Relaxed crystal structures

CuHfNS (R-3m), relaxed in r2SCAN:
{"group": "R-3m", "cell": {"a": 3.634, "c": 29.395}, "sites": [["Cu", "6c", 0, 0, 0.1907], ["Hf", "6c", 0, 0, 0.377], ["N", "6c", 0, 0, 0.3042], ["S", "6c", 0, 0, 0.1083]]}

CuB3As2S2 (P-4m2), relaxed in r2SCAN:
{"group": "P-4m2", "cell": {"a": 3.338, "c": 10.062}, "sites": [["Cu", "1a", 0, 0, 0], ["S", "2g", 0, 0.5, 0.1508], ["B", "2f", 0.5, 0.5, 0.2611], ["As", "2g", 0, 0.5, 0.6196], ["B", "1d", 0, 0, 0.5]]}

CuGaGe2N4 (Pc), relaxed in r2SCAN:
{"group": "Pn", "cell": {"a": 6.341, "b": 5.423, "c": 5.196, "beta": 89.94}, "sites": [["Cu", "2a", 0, 0.1598, 0], ["Ge", "2a", 0.4985, 0.1731, -0.0153], ["Ga", "2a", 0.2474, 0.6651, -0.013], ["Ge", "2a", 0.7488, 0.6685, -0.0131], ["N", "2a", 0.0053, 0.1564, 0.3912], ["N", "2a", 0.4911, 0.1982, 0.3424], ["N", "2a", 0.2304, 0.6535, 0.3613], ["N", "2a", 0.7665, 0.6669, 0.3454]]}

CuHfNS (P4/nmm), relaxed in r2SCAN:
{"group": "P4/nmm", "origin": 2, "cell": {"a": 3.688, "c": 8.391}, "sites": [["Hf", "2c", 0.25, 0.25, 0.119], ["N", "2a", 0.75, 0.25, 0], ["Cu", "2b", 0.75, 0.25, 0.5], ["S", "2c", 0.25, 0.25, 0.6815]]}
